Relaxed structures: R-3 Ba2BiSbO6(01-12) on Fm-3m NaCl(100)

2 cells of Ba2BiSbO6(01-12) on 5 of NaCl(100), with [20-2-1] along [01-3]; the film is strained by +3.2% and +2.3% in the plane and −1.3% along its normal. The learned potential PET-MAD placed the film on the substrate, for up to three pairs of terminations. DFT then relaxed up to 6 Å on each side of the interface, with the rest of the substrate held and the rest of the film rigid, and the same atoms of each slab alone.

The interface (20 Ba, 10 Bi, 35 Cl, 35 Na, 60 O and 10 Sb atoms), relaxed in r2SCAN+rVV10:
170
Lattice="3.9255 7.8509 0 -7.8509 3.9255 0 0 0 53.76" pbc="T T F"
Cl -1.96 1.96 6.962
Cl -5.885 5.886 6.962
Cl -1.96 5.886 6.962
Cl 1.966 5.886 6.962
Cl -1.96 9.811 6.962
Na -7.848 3.925 7.068
Na -3.922 3.925 7.068
Na 0.003 3.924 7.068
Na -3.922 7.85 7.068
Na 0.003 7.85 7.068
Na -1.952 1.968 9.776
Cl -7.848 3.925 9.807
Cl -3.923 3.925 9.807
Cl 0.002 3.925 9.807
Na -5.877 5.893 9.776
Na -1.952 5.893 9.776
Na 1.974 5.893 9.776
Cl -3.923 7.85 9.807
Cl 0.003 7.85 9.807
Na -1.952 9.819 9.776
Na 0 0 12.575
Cl -1.963 1.963 12.575
Na -3.926 3.925 12.575
Na 0 3.925 12.575
Cl -5.888 5.888 12.575
Cl -1.963 5.888 12.575
Cl 1.963 5.888 12.575
Na -3.925 7.851 12.575
Na 0 7.851 12.575
Cl -1.963 9.814 12.575
Cl 0 0 15.35
Na -1.963 1.963 15.35
Cl -3.926 3.925 15.35
Cl 0 3.925 15.35
Na -5.888 5.888 15.35
Na -1.963 5.888 15.35
Na 1.963 5.888 15.35
Cl -3.925 7.851 15.35
Cl 0 7.851 15.35
Na -1.963 9.814 15.35
Na 0 0 18.126
Cl -1.963 1.963 18.126
Na -3.926 3.925 18.126
Na 0 3.925 18.126
Cl -5.888 5.888 18.126
Cl -1.963 5.888 18.126
Cl 1.963 5.888 18.126
Na -3.925 7.851 18.126
Na 0 7.851 18.126
Cl -1.963 9.814 18.126
Cl -7.84 3.927 20.825
Cl -0.036 7.842 20.798
Na -1.922 1.997 20.93
Cl -0.001 3.942 20.899
Na -1.983 5.826 20.857
Na 1.944 5.849 20.937
Na -1.975 9.832 20.901
Cl -3.91 3.911 21.041
Na -5.867 5.938 21.013
Cl -3.893 7.841 21.051
Na -7.706 3.95 23.447
Na -0.245 7.884 23.361
Cl -1.855 1.76 23.708
Cl 1.792 6.181 23.729
Cl -2.035 9.805 23.715
Cl -5.711 5.758 23.889
Na -3.762 3.523 24.139
Na -4.212 8.249 24.209
Cl -1.788 6.165 24.799
Na 0.417 4.495 25.681
O -3.41 2.926 26.334
O -5.211 8.337 26.304
Ba 1.458 8.072 26.437
Ba -4.344 5.806 26.626
O 0.575 5.732 27.832
Sb -3.501 2.864 28.232
Bi -7.334 4.812 28.202
Bi -1.453 6.802 28.21
Sb -5.429 8.718 28.175
O -0.383 8.762 28.198
O -5.34 3.858 28.27
O 3.195 6.658 28.307
O -6.326 6.795 28.326
O -1.717 1.885 28.456
O -2.667 4.685 28.551
O -3.676 7.76 28.621
O 2.001 4.904 30.119
O -3.803 2.714 30.174
Ba -0.545 3.789 30.152
Ba -2.513 9.689 30.163
O -7.206 4.836 30.307
Ba -4.477 5.729 30.33
O -1.202 6.824 30.315
Ba 1.451 7.715 30.275
O -1.47 1.587 32.112
O -2.238 4.856 32.144
O -3.433 7.475 32.112
O -4.201 10.745 32.144
Sb 0.423 0.87 32.334
Bi -3.502 2.833 32.334
Bi 2.386 4.795 32.334
Sb -1.54 6.758 32.334
O 1.126 2.772 32.528
O -0.837 8.66 32.528
O -5.538 4.076 32.556
O 0.35 6.038 32.556
O 0.117 0.776 34.293
O -1.846 6.664 34.293
Ba -0.574 3.852 34.433
Ba -4.488 5.79 34.45
Ba 1.401 7.753 34.45
Ba -2.536 9.74 34.433
O -3.217 2.981 34.591
O -5.18 8.869 34.591
O -5.412 3.6 36.328
O 0.476 5.563 36.328
O -6.181 6.87 36.359
O -0.293 8.833 36.359
Bi 0.406 0.92 36.55
Sb -3.52 2.884 36.55
Sb 2.368 4.846 36.55
Bi -1.557 6.809 36.55
O -2.817 4.785 36.743
O 3.072 6.748 36.743
O -1.629 2.164 36.771
O -3.592 8.052 36.771
O -3.825 2.789 38.509
O 2.063 4.752 38.509
Ba -4.516 5.865 38.649
Ba 1.372 7.828 38.649
Ba -0.579 3.878 38.665
Ba -2.542 9.767 38.665
O -7.159 4.994 38.807
O -1.271 6.957 38.807
O -1.504 1.688 40.543
O -3.466 7.576 40.543
O -2.272 4.958 40.575
O -4.235 10.846 40.575
Sb 0.389 0.971 40.765
Bi -3.536 2.934 40.765
Bi 2.352 4.897 40.765
Sb -1.574 6.86 40.765
O 1.092 2.873 40.959
O -5.572 4.177 40.986
O 0.317 6.14 40.986
O -0.871 8.761 40.959
O 0.121 0.816 42.785
Ba -4.532 5.912 42.812
O -1.842 6.704 42.785
Ba 1.356 7.875 42.812
O -3.277 3.211 42.966
Ba -0.613 3.993 42.956
O -5.239 9.1 42.966
Ba -2.575 9.882 42.956
O 1.512 3.097 44.544
O -0.45 8.986 44.544
O -5.363 3.969 44.685
O 0.525 5.931 44.685
O -1.716 1.983 44.84
O -3.679 7.871 44.84
Bi 0.291 1.005 44.89
Sb -3.581 3.025 44.922
Sb 2.307 4.988 44.922
Bi -1.672 6.893 44.89
O -2.789 4.949 45.033
O 3.099 6.912 45.033
Ba -4.747 6.14 46.568
Ba 1.141 8.103 46.568
O -3.614 2.695 46.796
O 2.274 4.658 46.796

The strained slab of R-3 Ba2BiSbO6(01-12) alone (20 Ba, 10 Bi, 60 O and 10 Sb atoms), relaxed in r2SCAN+rVV10:
100
Lattice="3.9255 7.8509 0 -7.8509 3.9255 0 0 0 33.6" pbc="T T F"
O -3.266 2.614 6.577
O -5.229 8.499 6.577
Ba -4.412 6.048 6.805
Ba 1.476 8.012 6.805
O -5.289 3.933 8.314
O 0.599 5.896 8.313
Sb -3.485 2.88 8.444
Sb 2.404 4.843 8.443
Bi -7.331 4.841 8.464
Bi -1.442 6.803 8.464
O -2.651 4.721 8.649
O 3.237 6.684 8.648
O -6.29 6.806 8.557
O -0.401 8.769 8.556
O -1.709 1.87 8.822
O -3.672 7.758 8.822
O -3.843 2.89 10.396
Ba -0.543 3.801 10.401
O 2.046 4.854 10.396
Ba -2.506 9.689 10.401
O -7.133 4.827 10.56
Ba -4.448 5.731 10.551
O -1.244 6.79 10.56
Ba 1.441 7.694 10.551
O -1.459 1.584 12.364
O -2.228 4.854 12.395
O -3.422 7.472 12.364
O -4.191 10.742 12.395
Sb 0.433 0.868 12.586
Bi -3.492 2.83 12.586
Bi 2.396 4.793 12.586
Sb -1.53 6.756 12.586
O 1.136 2.77 12.779
O -5.527 4.074 12.807
O 0.361 6.036 12.807
O -0.826 8.658 12.779
O 0.128 0.773 14.545
O -1.835 6.662 14.545
Ba -0.563 3.85 14.685
Ba -4.477 5.788 14.701
Ba 1.411 7.751 14.701
Ba -2.526 9.738 14.685
O -3.207 2.978 14.843
O -5.169 8.867 14.843
O -5.402 3.598 16.579
O 0.486 5.56 16.579
O -6.17 6.868 16.611
O -0.282 8.83 16.611
Bi 0.417 0.918 16.801
Sb -3.509 2.881 16.801
Sb 2.379 4.844 16.801
Bi -1.546 6.806 16.801
O -1.619 2.162 17.022
O -2.806 4.783 16.995
O 3.082 6.746 16.995
O -3.582 8.05 17.022
O -3.815 2.787 18.76
O 2.073 4.75 18.76
Ba -0.569 3.876 18.916
Ba -4.506 5.863 18.9
Ba 1.383 7.826 18.9
Ba -2.531 9.764 18.916
O -7.149 4.992 19.058
O -1.261 6.955 19.058
O -1.493 1.686 20.794
O -2.262 4.956 20.826
O -3.456 7.574 20.794
O -4.224 10.844 20.826
Sb 0.399 0.969 21.017
Bi -3.526 2.932 21.016
Bi 2.363 4.894 21.016
Sb -1.564 6.857 21.017
O 1.103 2.871 21.21
O -5.561 4.175 21.238
O 0.327 6.138 21.238
O -0.86 8.759 21.21
O 0.131 0.814 23.036
O -1.832 6.702 23.036
Ba -4.521 5.91 23.063
Ba 1.367 7.873 23.063
O -3.266 3.209 23.217
Ba -0.602 3.991 23.207
O -5.229 9.097 23.217
Ba -2.565 9.879 23.207
O 1.523 3.095 24.795
O -0.44 8.983 24.795
O -5.353 3.967 24.937
O 0.536 5.929 24.937
Bi 0.301 1.002 25.141
O -1.706 1.98 25.091
Bi -1.662 6.891 25.141
O -3.668 7.869 25.091
Sb -3.571 3.023 25.173
Sb 2.318 4.985 25.173
O -2.778 4.947 25.284
O 3.11 6.909 25.284
Ba -4.736 6.138 26.819
Ba 1.152 8.101 26.819
O -3.603 2.693 27.047
O 2.285 4.656 27.047

The interface (20 Ba, 10 Bi, 35 Cl, 35 Na, 60 O and 10 Sb atoms), relaxed in r2SCAN+rVV10:
170
Lattice="3.9255 7.8509 0 -7.8509 3.9255 0 0 0 53.76" pbc="T T F"
Cl -1.96 1.96 6.96
Cl -5.885 5.886 6.96
Cl -1.96 5.886 6.96
Cl 1.966 5.886 6.96
Cl -1.96 9.811 6.96
Na -7.848 3.925 7.066
Na -3.922 3.925 7.066
Na 0.003 3.924 7.066
Na -3.922 7.85 7.066
Na 0.003 7.85 7.066
Na -1.952 1.968 9.774
Cl -7.848 3.925 9.805
Cl -3.923 3.925 9.805
Cl 0.002 3.925 9.805
Na -5.877 5.893 9.774
Na -1.952 5.893 9.774
Na 1.974 5.893 9.774
Cl -3.923 7.85 9.805
Cl 0.003 7.85 9.805
Na -1.952 9.819 9.774
Na 0 0 12.572
Cl -1.963 1.963 12.572
Na -3.926 3.925 12.572
Na 0 3.925 12.572
Cl -5.888 5.888 12.572
Cl -1.963 5.888 12.572
Cl 1.963 5.888 12.572
Na -3.925 7.851 12.572
Na 0 7.851 12.572
Cl -1.963 9.814 12.572
Cl 0 0 15.348
Na -1.963 1.963 15.348
Cl -3.926 3.925 15.348
Cl 0 3.925 15.348
Na -5.888 5.888 15.348
Na -1.963 5.888 15.348
Na 1.963 5.888 15.348
Cl -3.925 7.851 15.348
Cl 0 7.851 15.348
Na -1.963 9.814 15.348
Na 0 0 18.123
Cl -1.963 1.963 18.123
Na -3.926 3.925 18.123
Na 0 3.925 18.123
Cl -5.888 5.888 18.123
Cl -1.963 5.888 18.123
Cl 1.963 5.888 18.123
Na -3.925 7.851 18.123
Na 0 7.851 18.123
Cl -1.963 9.814 18.123
Cl 0.007 0.034 20.819
Cl -3.903 7.833 20.815
Na -2.015 1.99 20.854
Na -5.884 5.92 20.893
Na 1.907 5.893 20.877
Cl 0.012 7.875 20.915
Cl -0.024 3.891 20.954
Na -1.9 5.863 20.995
Na -1.944 9.775 20.985
Cl -3.953 3.91 21.108
Na 0.011 0.263 23.407
Na -3.912 7.723 23.432
Cl 2.205 6.053 23.557
Cl -5.929 6.019 23.694
Cl -1.971 5.805 23.859
Cl -2.197 9.659 23.909
Na -4.42 3.794 24.113
Na 0.467 4.242 24.478
Cl -1.79 1.767 24.838
Na 0.084 7.524 25.1
O -4.802 3.779 26.335
O 0.778 5.651 26.275
Ba -4.302 10.397 26.491
Ba -2.331 4.495 26.627
O -7.111 4.437 28.09
Bi -1.2 1.636 28.216
Sb -5.194 3.616 28.195
Sb 0.679 5.579 28.193
O -1.223 6.441 28.185
Bi -3.201 7.506 28.215
O -2.247 9.679 28.154
O -0.278 3.78 28.259
O 1.67 7.397 28.362
O -5.306 8.694 28.414
O -4.189 5.469 28.539
O -3.354 2.79 28.58
Ba -0.254 8.519 30.131
O -5.527 3.644 30.154
O 0.473 5.618 30.156
Ba -6.143 6.548 30.158
O -0.975 1.73 30.326
Ba -2.208 4.575 30.333
O -2.97 7.689 30.303
Ba -4.189 10.466 30.291
O -3.169 2.39 32.117
O -3.938 5.66 32.149
O 1.951 7.623 32.149
O -5.132 8.278 32.117
Sb -1.277 1.674 32.339
Bi -5.202 3.636 32.339
Bi 0.687 5.599 32.339
Sb -3.24 7.562 32.339
O -0.573 3.575 32.533
O -2.536 9.464 32.533
O -7.237 4.879 32.56
O -1.349 6.842 32.56
O -1.582 1.579 34.298
O -3.545 7.467 34.298
Ba -2.273 4.655 34.438
Ba -4.236 10.544 34.438
Ba -6.187 6.594 34.455
Ba -0.299 8.557 34.455
O -4.916 3.784 34.596
O 0.972 5.747 34.596
O -7.111 4.403 36.333
O -1.223 6.366 36.333
O -0.029 3.748 36.364
O -1.992 9.636 36.364
Bi -1.293 1.724 36.554
Sb -5.219 3.687 36.555
Sb 0.669 5.65 36.555
Bi -3.256 7.612 36.554
O -4.516 5.589 36.748
O 1.373 7.552 36.748
O -3.329 2.967 36.776
O -5.291 8.855 36.776
O -5.525 3.593 38.514
O 0.364 5.555 38.514
Ba -2.278 4.682 38.67
Ba -6.215 6.669 38.654
Ba -0.327 8.632 38.654
Ba -4.241 10.57 38.67
O -1.008 1.872 38.811
O -2.97 7.76 38.811
O -3.203 2.491 40.548
O -5.166 8.38 40.548
O -3.971 5.761 40.58
O 1.917 7.724 40.58
Sb -1.311 1.775 40.77
Bi -5.235 3.737 40.77
Bi 0.653 5.7 40.77
Sb -3.273 7.663 40.77
O -0.607 3.677 40.963
O -7.271 4.981 40.991
O -1.383 6.943 40.991
O -2.57 9.565 40.963
O -1.627 1.666 42.793
Ba -2.334 4.756 42.812
O -3.59 7.554 42.793
Ba -4.296 10.645 42.812
O -4.965 3.824 42.971
O 0.923 5.787 42.971
Ba -6.252 6.702 42.975
Ba -0.364 8.665 42.975
O -0.342 3.913 44.62
O -7.12 4.598 44.614
O -1.232 6.561 44.614
O -2.305 9.801 44.62
Bi -1.346 1.793 44.893
Sb -5.216 3.77 44.938
Sb 0.672 5.732 44.938
Bi -3.309 7.681 44.893
O -3.321 2.945 44.964
O -4.221 5.575 44.955
O 1.668 7.538 44.955
O -5.283 8.833 44.964
Ba -2.098 4.813 46.567
Ba -4.061 10.701 46.567
O -5.569 3.654 46.805
O 0.319 5.617 46.805

The strained slab of R-3 Ba2BiSbO6(01-12) alone (20 Ba, 10 Bi, 60 O and 10 Sb atoms), relaxed in r2SCAN+rVV10:
100
Lattice="3.9255 7.8509 0 -7.8509 3.9255 0 0 0 33.6" pbc="T T F"
O -4.845 3.737 6.576
O 1.039 5.698 6.576
Ba -2.423 4.506 6.801
Ba -4.388 10.393 6.802
Sb -5.214 3.61 8.434
O -0.315 3.786 8.442
O -7.128 4.434 8.373
Sb 0.673 5.573 8.436
O -1.241 6.397 8.373
O -2.277 9.674 8.438
Bi -1.237 1.639 8.469
Bi -3.198 7.527 8.469
O -4.185 5.456 8.732
O 1.703 7.42 8.73
O -3.327 2.79 8.776
O -5.292 8.68 8.777
O -5.48 3.637 10.398
O 0.407 5.605 10.398
Ba -6.139 6.549 10.386
Ba -0.251 8.512 10.387
O -0.975 1.767 10.557
Ba -2.213 4.585 10.554
O -2.938 7.656 10.557
Ba -4.176 10.473 10.554
O -3.165 2.392 12.362
O -3.934 5.662 12.394
O 1.955 7.625 12.394
O -5.128 8.28 12.362
Sb -1.273 1.676 12.584
Bi -5.198 3.638 12.584
Bi 0.69 5.601 12.584
Sb -3.236 7.564 12.584
O -0.57 3.578 12.778
O -7.233 4.882 12.806
O -1.345 6.844 12.806
O -2.532 9.466 12.778
O -1.578 1.582 14.543
O -3.541 7.47 14.543
Ba -2.269 4.658 14.683
Ba -6.183 6.596 14.7
Ba -0.295 8.559 14.7
Ba -4.232 10.546 14.683
O -4.912 3.787 14.841
O 0.976 5.749 14.841
O -0.025 3.75 16.609
O -7.108 4.406 16.578
O -1.22 6.368 16.578
O -1.988 9.639 16.609
Bi -1.289 1.726 16.799
Sb -5.215 3.689 16.799
Sb 0.673 5.652 16.799
Bi -3.252 7.614 16.799
O -3.325 2.969 17.021
O -4.512 5.591 16.993
O 1.376 7.554 16.993
O -5.287 8.858 17.021
O -5.521 3.595 18.759
O 0.368 5.558 18.759
Ba -2.275 4.684 18.915
Ba -6.211 6.671 18.899
Ba -0.323 8.634 18.899
Ba -4.237 10.572 18.915
O -1.004 1.875 19.056
O -2.967 7.763 19.056
O -3.199 2.494 20.793
O -3.968 5.764 20.825
O 1.921 7.726 20.825
O -5.162 8.382 20.793
Sb -1.307 1.777 21.015
Bi -5.232 3.74 21.015
Bi 0.657 5.702 21.015
Sb -3.269 7.665 21.015
O -0.603 3.679 21.208
O -7.267 4.983 21.236
O -1.379 6.946 21.236
O -2.566 9.567 21.208
O -1.623 1.669 23.038
O -3.586 7.557 23.038
Ba -2.33 4.759 23.057
Ba -4.293 10.647 23.057
O -4.961 3.827 23.216
O 0.927 5.789 23.216
Ba -6.248 6.705 23.22
Ba -0.36 8.667 23.22
O -0.339 3.915 24.865
O -7.117 4.6 24.858
O -1.228 6.563 24.858
O -2.301 9.803 24.865
Bi -1.342 1.795 25.138
Bi -3.305 7.683 25.138
O -3.317 2.947 25.209
Sb -5.212 3.772 25.183
O -4.217 5.577 25.2
Sb 0.676 5.735 25.183
O 1.671 7.54 25.2
O -5.28 8.835 25.209
Ba -2.094 4.815 26.812
Ba -4.057 10.704 26.812
O -5.566 3.657 27.05
O 0.323 5.619 27.05
